Relaxed crystal structures

HfFeAl (Amm2), relaxed in r2SCAN:
{"group": "Amm2", "cell": {"a": 8.354, "b": 5.115, "c": 8.792}, "sites": [["Hf", "4c", 0.1792, 0, 0], ["Hf", "4c", 0.3051, 0, 0.3346], ["Fe", "2a", 0, 0, 0.4987], ["Fe", "2b", 0.5, 0, 0.8356], ["Fe", "4d", 0, 0.2392, 0.2571], ["Al", "4c", 0.2406, 0, 0.6745], ["Al", "4e", 0.5, 0.2447, 0.08]]}

Y3Fe4Al2 (P-1), relaxed in r2SCAN:
{"group": "P-1", "cell": {"a": 5.351, "b": 5.353, "c": 12.957, "alpha": 89.99, "beta": 89.87, "gamma": 60.44}, "sites": [["Y", "2i", 0.1576, 0.1691, 0.7892], ["Y", "2i", 0.1631, 0.1725, 0.5398], ["Y", "2i", 0.4918, 0.5114, 0.8714], ["Fe", "1a", 0, 0, 0], ["Fe", "1h", 0.5, 0.5, 0.5], ["Fe", "2i", 0.1588, 0.1718, 0.1728], ["Fe", "2i", 0.1639, 0.6682, 0.6669], ["Fe", "2i", 0.3363, 0.3319, 0.3335], ["Al", "1c", 0, 0.5, 0], ["Al", "1d", 0.5, 0, 0], ["Al", "2i", 0.3372, 0.8316, 0.3345]]}

Fe2AlB2 (Cmmm), relaxed in r2SCAN:
{"group": "Cmmm", "cell": {"a": 2.89, "b": 10.939, "c": 2.864}, "sites": [["Fe", "4i", 0, 0.1472, 0], ["Al", "2c", 0.5, 0, 0.5], ["B", "4j", 0, 0.2943, 0.5]]}

Y2FeAl3 (R-3m), relaxed in r2SCAN:
{"group": "R-3m", "cell": {"a": 5.538, "c": 13.184}, "sites": [["Y", "6c", 0, 0, 0.3745], ["Fe", "3a", 0, 0, 0], ["Al", "9d", 0.5, 0, 0.5]]}

Sm2Fe15Al2 (R-3m), relaxed in r2SCAN:
{"group": "R-3m", "cell": {"a": 8.627, "c": 12.576}, "sites": [["Sm", "6c", 0, 0, 0.3472], ["Fe", "9d", 0.5, 0, 0.5], ["Fe", "18f", 0.2922, 0, 0], ["Fe", "18h", 0.1662, 0.8338, 0.1762], ["Al", "6c", 0, 0, 0.1028]]}
